Relaxed structures from a DFT study of the reaction SiH2Cl* + H* → SiH2* + HCl(g) (elimination from an adsorbed fragment; the group's Cl leaves with the other site's H, and its Si atom bonds to that site) at neighbouring atoms of two dimers in one row (Si-SiH2Cl and Si-H) on otherwise H-covered Si(001)-2×1

They can include metastable forms and reference structures, such as a clean host or a free molecule. Learned potentials proposed many of the starting structures, and made any amorphous part.

A slab (ClH49Si113), relaxed in r2SCAN+rVV10 with the first 64 atoms held:
163
Lattice="15.3748 0 0 0 15.3748 0 0 0 25" pbc="T T F"
H 1.922 0.789 6
H 5.766 0.789 6
H 9.609 0.789 6
H 13.453 0.789 6
H 1.922 3.055 6
H 5.766 3.055 6
H 9.609 3.055 6
H 13.453 3.055 6
H 1.922 4.633 6
H 5.766 4.633 6
H 9.609 4.633 6
H 13.453 4.633 6
H 1.922 6.899 6
H 5.766 6.899 6
H 9.609 6.899 6
H 13.453 6.899 6
H 1.922 8.476 6
H 5.766 8.476 6
H 9.609 8.476 6
H 13.453 8.476 6
H 1.922 10.742 6
H 5.766 10.742 6
H 9.609 10.742 6
H 13.453 10.742 6
H 1.922 12.32 6
H 5.766 12.32 6
H 9.609 12.32 6
H 13.453 12.32 6
H 1.922 14.586 6
H 5.766 14.586 6
H 9.609 14.586 6
H 13.453 14.586 6
Si 1.922 1.922 6.968
Si 5.766 1.922 6.968
Si 9.609 1.922 6.968
Si 13.453 1.922 6.968
Si 1.922 5.766 6.968
Si 5.766 5.766 6.968
Si 9.609 5.766 6.968
Si 13.453 5.766 6.968
Si 1.922 9.609 6.968
Si 5.766 9.609 6.968
Si 9.609 9.609 6.968
Si 13.453 9.609 6.968
Si 1.922 13.453 6.968
Si 5.766 13.453 6.968
Si 9.609 13.453 6.968
Si 13.453 13.453 6.968
Si 0 1.922 8.327
Si 3.844 1.922 8.327
Si 7.687 1.922 8.327
Si 11.531 1.922 8.327
Si 0 5.766 8.327
Si 3.844 5.766 8.327
Si 7.687 5.766 8.327
Si 11.531 5.766 8.327
Si 0 9.609 8.327
Si 3.844 9.609 8.327
Si 7.687 9.609 8.327
Si 11.531 9.609 8.327
Si 0 13.453 8.327
Si 3.844 13.453 8.327
Si 7.687 13.453 8.327
Si 11.531 13.453 8.327
Si 3.876 0 9.684
Si 7.655 0 9.684
Si 11.564 0 9.685
Si 15.341 0 9.685
Si 3.876 3.843 9.684
Si 7.655 3.843 9.683
Si 11.566 3.843 9.683
Si 15.341 3.844 9.685
Si 3.876 7.687 9.683
Si 7.654 7.687 9.683
Si 11.565 7.687 9.683
Si 15.342 7.687 9.685
Si 3.876 11.531 9.684
Si 7.655 11.531 9.683
Si 11.566 11.532 9.683
Si 15.341 11.531 9.685
Si 1.922 0 10.959
Si 9.609 0 10.96
Si 1.922 3.844 10.959
Si 9.611 3.841 10.955
Si 1.922 7.687 10.959
Si 9.61 7.687 10.955
Si 1.922 11.531 10.959
Si 9.611 11.534 10.955
Si 5.765 0 11.126
Si 13.452 0 11.127
Si 5.765 3.842 11.125
Si 13.452 3.844 11.128
Si 5.765 7.687 11.124
Si 13.453 7.687 11.127
Si 5.765 11.532 11.125
Si 13.453 11.53 11.128
Si 1.921 1.922 12.275
Si 9.609 1.922 12.275
Si 1.922 5.766 12.275
Si 9.613 5.763 12.267
Si 1.922 9.609 12.275
Si 9.613 9.612 12.267
Si 1.922 13.453 12.275
Si 9.609 13.453 12.275
Si 5.765 1.922 12.528
Si 13.452 1.922 12.529
Si 5.763 5.765 12.524
Si 13.451 5.767 12.531
Si 5.763 9.61 12.524
Si 13.451 9.608 12.531
Si 5.765 13.453 12.528
Si 13.452 13.453 12.529
Si 0.109 1.922 13.769
Si 3.734 1.922 13.768
Si 7.796 1.923 13.769
Si 11.421 1.923 13.77
Si 0.109 5.765 13.77
Si 3.735 5.765 13.769
Si 7.799 5.762 13.753
Si 11.416 5.766 13.769
Si 0.11 9.609 13.77
Si 3.735 9.61 13.769
Si 7.799 9.612 13.752
Si 11.417 9.609 13.769
Si 0.109 13.453 13.769
Si 3.734 13.453 13.768
Si 7.796 13.452 13.769
Si 11.421 13.452 13.77
Si 0.718 0 14.988
Si 3.126 0 14.988
Si 8.404 0 14.988
Si 10.812 0 14.989
Si 0.718 3.843 14.989
Si 3.127 3.843 14.989
Si 8.403 3.847 14.987
Si 10.811 3.844 14.99
Si 0.719 7.687 14.989
Si 3.128 7.687 14.988
Si 8.395 7.687 14.977
Si 10.807 7.687 14.993
Si 0.718 11.531 14.989
Si 3.127 11.531 14.989
Si 8.403 11.528 14.987
Si 10.811 11.53 14.99
H 0.182 0 16.382
H 3.662 0 16.381
H 7.868 -0.001 16.381
H 11.347 0 16.382
H 0.183 3.843 16.382
H 3.664 3.845 16.382
H 11.345 3.847 16.384
H 7.865 3.853 16.38
H 0.185 7.687 16.384
H 3.665 7.688 16.382
H 11.34 7.688 16.385
H 0.183 11.531 16.382
H 3.664 11.531 16.382
H 7.865 11.522 16.38
H 11.345 11.529 16.384
Si 7.386 7.689 17.094
H 6.544 6.481 17.282
H 6.536 8.892 17.274
Cl 8.801 7.701 18.598

A slab (H48Si113), relaxed in r2SCAN+rVV10 with the first 64 atoms held:
161
Lattice="15.3748 0 0 0 15.3748 0 0 0 25" pbc="T T F"
H 1.922 0.789 6
H 5.766 0.789 6
H 9.609 0.789 6
H 13.453 0.789 6
H 1.922 3.055 6
H 5.766 3.055 6
H 9.609 3.055 6
H 13.453 3.055 6
H 1.922 4.633 6
H 5.766 4.633 6
H 9.609 4.633 6
H 13.453 4.633 6
H 1.922 6.899 6
H 5.766 6.899 6
H 9.609 6.899 6
H 13.453 6.899 6
H 1.922 8.476 6
H 5.766 8.476 6
H 9.609 8.476 6
H 13.453 8.476 6
H 1.922 10.742 6
H 5.766 10.742 6
H 9.609 10.742 6
H 13.453 10.742 6
H 1.922 12.32 6
H 5.766 12.32 6
H 9.609 12.32 6
H 13.453 12.32 6
H 1.922 14.586 6
H 5.766 14.586 6
H 9.609 14.586 6
H 13.453 14.586 6
Si 1.922 1.922 6.968
Si 5.766 1.922 6.968
Si 9.609 1.922 6.968
Si 13.453 1.922 6.968
Si 1.922 5.766 6.968
Si 5.766 5.766 6.968
Si 9.609 5.766 6.968
Si 13.453 5.766 6.968
Si 1.922 9.609 6.968
Si 5.766 9.609 6.968
Si 9.609 9.609 6.968
Si 13.453 9.609 6.968
Si 1.922 13.453 6.968
Si 5.766 13.453 6.968
Si 9.609 13.453 6.968
Si 13.453 13.453 6.968
Si 0 1.922 8.327
Si 3.844 1.922 8.327
Si 7.687 1.922 8.327
Si 11.531 1.922 8.327
Si 0 5.766 8.327
Si 3.844 5.766 8.327
Si 7.687 5.766 8.327
Si 11.531 5.766 8.327
Si 0 9.609 8.327
Si 3.844 9.609 8.327
Si 7.687 9.609 8.327
Si 11.531 9.609 8.327
Si 0 13.453 8.327
Si 3.844 13.453 8.327
Si 7.687 13.453 8.327
Si 11.531 13.453 8.327
Si 15.333 -0.001 9.688
Si 3.878 3.847 9.692
Si 7.652 3.846 9.692
Si 15.333 3.845 9.688
Si 11.544 3.85 9.701
Si 3.872 7.681 9.675
Si 7.656 7.683 9.676
Si 11.587 7.673 9.666
Si 15.349 7.685 9.682
Si 3.872 11.538 9.675
Si 7.656 11.535 9.676
Si 11.586 11.545 9.666
Si 15.349 11.533 9.682
Si 3.878 15.372 9.692
Si 7.652 15.372 9.692
Si 11.544 15.368 9.701
Si 9.631 7.647 10.914
Si 9.631 11.571 10.914
Si 1.916 0 10.959
Si 1.917 3.843 10.959
Si 9.587 3.862 10.999
Si 1.926 7.687 10.959
Si 1.926 11.532 10.959
Si 9.587 15.357 10.999
Si 13.441 3.846 11.136
Si 5.77 3.851 11.145
Si 5.758 7.67 11.107
Si 13.464 7.68 11.12
Si 5.759 11.548 11.106
Si 13.464 11.538 11.12
Si 5.77 15.367 11.145
Si 13.441 15.372 11.135
Si 9.721 9.609 12.115
Si 1.914 1.922 12.276
Si 9.594 1.922 12.293
Si 1.913 5.765 12.275
Si 9.568 5.797 12.335
Si 1.946 9.609 12.274
Si 9.568 13.422 12.335
Si 1.913 13.453 12.275
Si 5.762 1.922 12.538
Si 13.439 1.922 12.537
Si 13.438 5.771 12.541
Si 5.754 9.609 12.455
Si 13.489 9.609 12.503
Si 13.438 13.447 12.541
Si 5.77 5.78 12.558
Si 5.769 13.439 12.557
Si 7.875 9.609 13.463
Si 11.45 9.609 13.699
Si 0.101 1.922 13.77
Si 3.726 1.922 13.771
Si 7.786 1.922 13.79
Si 11.408 1.922 13.785
Si 0.102 5.768 13.772
Si 3.725 5.765 13.768
Si 11.404 5.782 13.796
Si 0.13 9.609 13.759
Si 3.762 9.609 13.771
Si 0.102 13.45 13.773
Si 11.404 13.437 13.796
Si 3.725 13.453 13.768
Si 7.763 5.839 13.886
Si 7.763 13.379 13.886
Si 0.711 -0.001 14.99
Si 3.119 -0.001 14.99
Si 0.71 3.844 14.989
Si 3.119 3.844 14.99
Si 10.8 3.849 15.006
Si 8.388 3.854 15.024
Si 0.725 7.691 14.986
Si 3.134 7.689 14.987
Si 10.802 7.743 14.965
Si 8.402 7.892 14.979
Si 8.402 11.327 14.979
Si 0.725 11.527 14.987
Si 3.134 11.529 14.988
Si 10.802 11.475 14.965
Si 8.388 15.364 15.023
Si 10.8 15.369 15.006
H 0.176 -0.001 16.384
H 3.655 -0.001 16.384
H 7.879 0.036 16.426
H 11.338 0 16.398
H 0.176 3.844 16.383
H 3.655 3.846 16.384
H 7.879 3.807 16.427
H 11.339 3.845 16.398
H 0.19 7.702 16.38
H 3.668 7.685 16.382
H 11.349 7.795 16.354
H 6.126 9.61 16.353
H 11.35 11.423 16.354
H 0.189 11.515 16.38
H 3.667 11.534 16.382
Si 7.615 9.609 16.472
H 7.955 9.609 17.925
